Relaxed crystal structures

Cs2AgAlF6 (Fm-3m), relaxed in r2SCAN:
{"group": "Fm-3m", "cell": {"a": 8.693}, "sites": [["Cs", "8c", 0.25, 0.25, 0.25], ["Ag", "4a", 0, 0, 0], ["Al", "4b", 0.5, 0.5, 0.5], ["F", "24e", 0.2895, 0, 0]]}

NaAgAl2Se4 (I-4), relaxed in r2SCAN:
{"group": "I-4", "cell": {"a": 6.243, "c": 10.455}, "sites": [["Na", "2a", 0, 0, 0], ["Ag", "2c", 0, 0.5, 0.25], ["Al", "2b", 0, 0, 0.5], ["Al", "2d", 0, 0.5, 0.75], ["Se", "8g", 0.2014, 0.243, 0.6288]]}

AgAl3As2Se2 (P-4m2), relaxed in r2SCAN:
{"group": "P-4m2", "cell": {"a": 3.989, "c": 11.963}, "sites": [["Ag", "1a", 0, 0, 0], ["Al", "1d", 0, 0, 0.5], ["Al", "2f", 0.5, 0.5, 0.2622], ["As", "2g", 0, 0.5, 0.3806], ["Se", "2g", 0, 0.5, 0.8536]]}

Cs2AgAlF6 (R-3m), relaxed in r2SCAN:
{"group": "R-3m", "cell": {"a": 6.265, "c": 30.644}, "sites": [["Cs", "6c", 0, 0, 0.1275], ["Cs", "6c", 0, 0, 0.2803], ["Ag", "6c", 0, 0, 0.3999], ["Al", "3a", 0, 0, 0], ["Al", "3b", 0, 0, 0.5], ["F", "18h", 0.1369, 0.8631, 0.4654], ["F", "18h", 0.1968, 0.8032, 0.6324]]}
